Relaxed structures from a DFT study of these cases:
- the reaction Zr* + PMe3(g) → Zr(PMe3)* at a top Zr atom (originally bonded to already come out onto the surface, 6.4 Å from its site, and has 6 F) on fluorinated monoclinic ZrO2(-111), with 18.0 F per nm²
- the reaction Zr(PMe3)* + 4 F* → Zr vacancy + ZrF4(PMe3)(g) at a top Zr atom (originally bonded to already come out onto the surface, 6.4 Å from its site, and has 6 F) on fluorinated monoclinic ZrO2(-111), with 18.0 F per nm²
- the reaction Zr* + 4 F* → Zr vacancy + ZrF4(g) at a top Zr atom (originally bonded to already come out onto the surface, 6.4 Å from its site, and has 6 F) on fluorinated monoclinic ZrO2(-111), with 18.0 F per nm²
- the reaction Zr* + 4 F* + PMe3(g) → Zr vacancy + ZrF4(PMe3)(g) at a top Zr atom (originally bonded to already come out onto the surface, 6.4 Å from its site, and has 6 F) on fluorinated monoclinic ZrO2(-111), with 18.0 F per nm²
- a top Zr atom (originally bonded to already come out onto the surface, 6.4 Å from its site, and has 6 F) carrying 1 PMe3 on fluorinated monoclinic ZrO2(-111), with 18.0 F per nm²

They can include metastable forms and reference structures, such as a clean host or a free molecule. Learned potentials proposed many of the starting structures, and made any amorphous part.

A slab (C3F48H9O48PZr36), relaxed in r2SCAN+rVV10 with the first 48 atoms held:
145
Lattice="11.9703 0 0 -4.9808 11.1149 0 0 0 30" pbc="T T F"
F 9.416 1.998 6.005
F 3.769 5.708 6.004
F -1.879 9.416 6
F 6.556 1.361 6.582
F 0.907 5.067 6.582
F 7.224 8.771 6.582
F 2.499 2.951 6.812
F 8.819 6.657 6.812
F 3.168 10.36 6.813
F -0.054 2.424 6.918
F 6.268 6.127 6.92
F 0.618 9.832 6.919
F 1.662 0.015 7.116
F 7.983 3.722 7.116
F 2.332 7.427 7.116
F 10.669 0.321 7.457
F 5.018 4.027 7.457
F -0.633 7.733 7.457
Zr 9.733 2.516 7.792
Zr 4.082 6.221 7.793
Zr -1.568 9.925 7.79
O 4.276 0.652 7.855
O -1.375 4.358 7.854
O 4.945 8.062 7.856
Zr 6.382 0.217 8.083
Zr 0.73 3.923 8.081
Zr 7.05 7.628 8.082
Zr 3.832 2.529 8.253
Zr -1.818 6.235 8.253
Zr 4.502 9.94 8.254
F 8.421 0.907 8.529
F 2.77 4.612 8.528
F -2.88 8.319 8.529
Zr 0.496 0.382 8.725
Zr 6.815 4.087 8.724
Zr 1.165 7.793 8.724
F 1.828 2.098 8.913
F 8.149 5.802 8.914
F 2.499 9.507 8.915
O 5.924 2.207 8.965
O 0.273 5.912 8.964
O 6.593 9.617 8.966
O -0.662 2.122 9.224
O 5.658 5.827 9.225
O 0.008 9.533 9.225
O 8.57 3.279 9.473
O 2.92 6.984 9.473
O -2.73 10.69 9.473
O 3.843 2.976 10.212
O -1.806 6.658 10.216
O 4.549 10.408 10.179
O 6.669 0.259 10.525
O 1.019 3.945 10.566
O 7.348 7.631 10.563
O 0.228 0.304 10.827
O 6.551 4.016 10.827
O 0.897 7.701 10.839
Zr 6.248 9.423 11.132
O 4.242 0.461 11.248
Zr 5.535 2.042 11.163
Zr -0.128 5.743 11.173
O 4.913 7.867 11.227
Zr -0.253 2.361 11.3
O -1.41 4.151 11.288
Zr 0.386 9.785 11.33
Zr 6.042 6.076 11.374
Zr 8.61 3.567 11.491
Zr 2.981 7.267 11.494
O 9.763 1.754 11.643
O 4.076 5.441 11.637
O -1.558 9.15 11.607
Zr -2.688 10.981 11.553
Zr 8.445 0.176 11.705
Zr 2.813 3.81 11.836
Zr -2.831 7.567 11.827
O 2.464 9.318 12.007
O 1.758 1.896 12.113
O 8.092 5.582 12.115
O 7.343 2.025 12.362
O 1.681 5.691 12.387
O -3.966 9.393 12.35
O 4.494 2.863 12.719
O -1.145 6.57 12.749
O 5.109 10.223 12.655
F -0.101 2.905 13.331
O 6.074 6.53 13.427
O 0.513 10.213 13.369
F 8.904 3.752 13.646
O 3.275 7.48 13.647
O 2.701 0.069 13.661
O 8.132 0.068 13.816
O -3.239 7.478 13.936
O 0.099 0.202 14.039
O 2.433 3.741 14.023
F 0.778 7.656 14.148
Zr 2.177 9.294 14.113
Zr 7.724 5.555 14.225
Zr 1.424 1.711 14.311
O 6.548 3.887 14.39
Zr 2.115 5.791 14.446
F 10.001 1.821 14.649
Zr 7.612 2.047 14.617
Zr -3.56 9.553 14.602
Zr 5.184 10.871 14.586
F 6.244 8.942 14.695
Zr 4.61 3.392 14.819
Zr -1.244 7.091 14.849
O 5.769 1.458 14.893
F 0.205 5.363 14.941
O -1.52 9.096 14.91
O 4.085 5.376 15.02
Zr -0.614 10.959 15.102
Zr 4.896 7.204 15.19
F 3.291 1.81 15.379
F 9.43 5.585 15.439
F 3.954 9.278 15.354
F 6.708 6.277 15.842
F 1.185 9.88 15.768
F 1.756 0.075 15.897
F 0.305 2.381 15.871
F 2.519 7.114 15.953
F 8.519 0.746 16.111
F 8.429 3.167 16.165
F -3.817 8.69 16.305
F 10.905 0.131 16.492
F -0.562 7.184 16.623
F 4.85 3.388 16.725
Zr 10.268 2.168 16.979
F 4.961 7.598 17.038
F -0.744 11.026 16.992
F -1.229 3.963 17.371
H 2.409 1.659 17.747
H 1.893 3.308 18.175
H -4.119 10.496 18.368
F 9.274 1.748 18.536
C 1.936 2.272 18.512
P 0.258 1.66 18.84
C -4.504 11.021 19.244
H 2.544 2.219 19.417
H 6.505 10.583 19.514
H -3.803 10.899 20.073
H -0.31 3.549 20.208
C -0.228 2.475 20.387
H 10.766 2.104 20.699
H 0.506 2.293 21.173

A slab (C3F48H9O48PZr36), relaxed in r2SCAN+rVV10 with the first 48 atoms held:
145
Lattice="11.9703 0 0 -4.9808 11.1149 0 0 0 30" pbc="T T F"
F 9.416 1.998 6.005
F 3.769 5.708 6.004
F -1.879 9.416 6
F 6.556 1.361 6.582
F 0.907 5.067 6.582
F 7.224 8.771 6.582
F 2.499 2.951 6.812
F 8.819 6.657 6.812
F 3.168 10.36 6.813
F -0.054 2.424 6.918
F 6.268 6.127 6.92
F 0.618 9.832 6.919
F 1.662 0.015 7.116
F 7.983 3.722 7.116
F 2.332 7.427 7.116
F 10.669 0.321 7.457
F 5.018 4.027 7.457
F -0.633 7.733 7.457
Zr 9.733 2.516 7.792
Zr 4.082 6.221 7.793
Zr -1.568 9.925 7.79
O 4.276 0.652 7.855
O -1.375 4.358 7.854
O 4.945 8.062 7.856
Zr 6.382 0.217 8.083
Zr 0.73 3.923 8.081
Zr 7.05 7.628 8.082
Zr 3.832 2.529 8.253
Zr -1.818 6.235 8.253
Zr 4.502 9.94 8.254
F 8.421 0.907 8.529
F 2.77 4.612 8.528
F -2.88 8.319 8.529
Zr 0.496 0.382 8.725
Zr 6.815 4.087 8.724
Zr 1.165 7.793 8.724
F 1.828 2.098 8.913
F 8.149 5.802 8.914
F 2.499 9.507 8.915
O 5.924 2.207 8.965
O 0.273 5.912 8.964
O 6.593 9.617 8.966
O -0.662 2.122 9.224
O 5.658 5.827 9.225
O 0.008 9.533 9.225
O 8.57 3.279 9.473
O 2.92 6.984 9.473
O -2.73 10.69 9.473
O 3.827 2.943 10.206
O -1.818 6.653 10.202
O 4.527 10.383 10.207
O 6.655 0.233 10.504
O 0.974 3.877 10.503
O 7.35 7.654 10.543
O 0.239 0.301 10.834
O 6.553 3.997 10.829
O 0.877 7.729 10.83
Zr 5.557 2.012 11.085
Zr -0.089 5.716 11.123
Zr 6.22 9.424 11.143
O 4.242 0.472 11.321
Zr -0.291 2.342 11.29
Zr 6.027 6.061 11.33
O 4.942 7.861 11.28
O -1.393 4.136 11.38
Zr 0.385 9.775 11.357
O 4.08 5.427 11.534
Zr 2.942 7.229 11.534
Zr -2.681 10.962 11.545
O 9.719 1.738 11.603
Zr 8.607 3.559 11.56
O -1.583 9.149 11.597
Zr 8.437 0.146 11.769
Zr 2.756 3.907 11.792
Zr -2.873 7.562 11.784
O 2.442 9.332 12.036
O 8.065 5.617 12.089
O 1.755 1.894 12.156
O 1.684 5.673 12.15
O 7.288 1.945 12.337
O -3.981 9.399 12.399
O 4.572 2.993 12.661
O -1.184 6.595 12.677
O 5.194 10.346 12.699
F -0.275 2.499 13.416
O 5.925 6.177 13.444
O 0.466 10.14 13.428
O 3.461 7.571 13.572
O 8.748 3.694 13.689
O -2.289 11.104 13.696
O 2.464 3.734 13.931
O -3.252 7.399 13.929
O 8.13 0.03 13.962
F 0.813 7.584 14.034
Zr 2.183 9.165 14.138
Zr 7.742 5.446 14.211
Zr 1.477 1.712 14.259
F 0.109 5.06 14.31
O 0.221 0.1 14.492
Zr 7.78 2.097 14.543
F 6.198 8.73 14.477
F 5.657 1.374 14.613
Zr 4.579 3.338 14.571
Zr -1.121 6.871 14.647
Zr -3.529 9.425 14.618
Zr 5.238 10.732 14.705
O 6.512 3.778 14.771
F 9.826 1.59 15.03
Zr 4.773 6.994 15.031
O -1.483 8.828 15.042
Zr -0.661 10.726 15.193
F 3.373 1.838 15.384
O 4.017 5.12 15.353
F 3.882 9.231 15.407
Zr 1.802 5.116 15.541
F -2.484 5.565 15.49
F 0.979 2.987 15.779
F 6.707 6.233 15.801
F 1.117 9.644 15.811
F 2.619 7.04 15.859
F -2.66 10.775 16.047
F 0.16 6.389 16.249
F 7.619 1.842 16.424
F 7.811 8.705 16.367
F 5.772 10.354 16.623
F 4.742 0.298 16.914
F 5.142 7.749 16.887
F 2.098 4.66 17.339
H 4.966 5.15 18.028
Zr 6.493 8.899 18.239
H 2.933 7.082 18.74
F -4.254 10.283 18.714
F 7.794 7.56 18.78
H 6.465 5.01 18.962
C 5.396 5.214 19.029
F 5.116 9.782 19.272
H 4.917 4.465 19.662
P 5.145 6.898 19.676
C 3.337 7.073 19.753
H 3.098 8.025 20.227
H 2.874 6.255 20.309
C 5.659 6.774 21.416
H 6.729 6.572 21.456
H 5.121 5.979 21.936
H 5.467 7.723 21.916

A slab (C3F48H9O48PZr36), relaxed in r2SCAN+rVV10 with the first 48 atoms held:
145
Lattice="11.9703 0 0 -4.9808 11.1149 0 0 0 30" pbc="T T F"
F 9.416 1.998 6.005
F 3.769 5.708 6.004
F -1.879 9.416 6
F 6.556 1.361 6.582
F 0.907 5.067 6.582
F 7.224 8.771 6.582
F 2.499 2.951 6.812
F 8.819 6.657 6.812
F 3.168 10.36 6.813
F -0.054 2.424 6.918
F 6.268 6.127 6.92
F 0.618 9.832 6.919
F 1.662 0.015 7.116
F 7.983 3.722 7.116
F 2.332 7.427 7.116
F 10.669 0.321 7.457
F 5.018 4.027 7.457
F -0.633 7.733 7.457
Zr 9.733 2.516 7.792
Zr 4.082 6.221 7.793
Zr -1.568 9.925 7.79
O 4.276 0.652 7.855
O -1.375 4.358 7.854
O 4.945 8.062 7.856
Zr 6.382 0.217 8.083
Zr 0.73 3.923 8.081
Zr 7.05 7.628 8.082
Zr 3.832 2.529 8.253
Zr -1.818 6.235 8.253
Zr 4.502 9.94 8.254
F 8.421 0.907 8.529
F 2.77 4.612 8.528
F -2.88 8.319 8.529
Zr 0.496 0.382 8.725
Zr 6.815 4.087 8.724
Zr 1.165 7.793 8.724
F 1.828 2.098 8.913
F 8.149 5.802 8.914
F 2.499 9.507 8.915
O 5.924 2.207 8.965
O 0.273 5.912 8.964
O 6.593 9.617 8.966
O -0.662 2.122 9.224
O 5.658 5.827 9.225
O 0.008 9.533 9.225
O 8.57 3.279 9.473
O 2.92 6.984 9.473
O -2.73 10.69 9.473
O 3.827 2.943 10.207
O -1.818 6.654 10.202
O 4.527 10.384 10.205
O 6.655 0.233 10.504
O 0.975 3.877 10.503
O 7.35 7.654 10.54
O 0.239 0.301 10.834
O 6.553 3.997 10.83
O 0.877 7.729 10.831
Zr 5.556 2.013 11.085
Zr -0.088 5.716 11.121
Zr 6.222 9.422 11.137
O 4.243 0.472 11.322
Zr -0.291 2.342 11.289
Zr 6.026 6.061 11.334
O 4.942 7.861 11.277
O -1.393 4.137 11.376
Zr 0.386 9.774 11.357
O 4.079 5.426 11.535
Zr 2.944 7.229 11.539
Zr -2.681 10.962 11.543
O 9.719 1.738 11.605
Zr 8.607 3.56 11.559
O -1.582 9.148 11.598
Zr 8.434 0.145 11.765
Zr 2.755 3.906 11.794
Zr -2.874 7.563 11.782
O 2.443 9.331 12.037
O 8.065 5.62 12.088
O 1.758 1.893 12.155
O 1.684 5.673 12.152
O 7.287 1.945 12.338
O -3.983 9.398 12.398
O 4.573 2.993 12.664
O -1.186 6.592 12.675
O 5.194 10.341 12.692
F -0.271 2.505 13.412
O 5.923 6.181 13.447
O 0.469 10.141 13.43
O 3.47 7.576 13.576
O 8.744 3.699 13.686
O -2.289 11.098 13.694
O 2.462 3.734 13.934
O -3.251 7.404 13.929
O 8.131 0.03 13.958
F 0.81 7.587 14.026
Zr 2.188 9.16 14.142
Zr 7.737 5.451 14.209
Zr 1.478 1.712 14.258
F 0.107 5.062 14.312
O 0.219 0.101 14.488
Zr 7.78 2.1 14.538
F 6.208 8.743 14.504
F 5.659 1.376 14.621
Zr 4.579 3.344 14.575
Zr -1.124 6.873 14.642
Zr -3.531 9.43 14.618
Zr 5.231 10.738 14.687
O 6.513 3.777 14.778
F 9.831 1.599 15.005
O -1.484 8.83 15.048
Zr 4.773 6.995 15.064
Zr -0.658 10.725 15.187
F 3.378 1.837 15.382
O 4.011 5.121 15.359
F 3.89 9.234 15.409
Zr 1.799 5.122 15.54
F -2.486 5.57 15.49
F 0.969 2.974 15.775
F 6.709 6.244 15.793
F 2.607 7.045 15.846
F 1.12 9.643 15.813
F -2.66 10.786 16.04
F 0.149 6.398 16.248
F 7.642 1.813 16.42
F 7.832 8.72 16.394
F 5.739 10.419 16.628
F 4.73 0.281 16.923
F 5.135 7.737 16.914
F 2.059 4.647 17.335
Zr 6.475 9 18.215
F -4.268 10.472 18.465
F 7.237 7.265 18.604
F 4.755 9.393 18.998
H -2.662 9.669 20.771
H -2.878 7.921 20.919
P 6.986 9.078 20.901
H 0.052 0.347 21.161
C -3.22 8.889 21.288
H 6.452 6.824 21.536
H 5.442 10.806 21.53
C 6.513 10.654 21.669
H 5.077 7.909 21.776
C 6.155 7.808 21.9
H -3.03 8.956 22.361
H 6.751 10.675 22.734
H 6.409 7.896 22.958
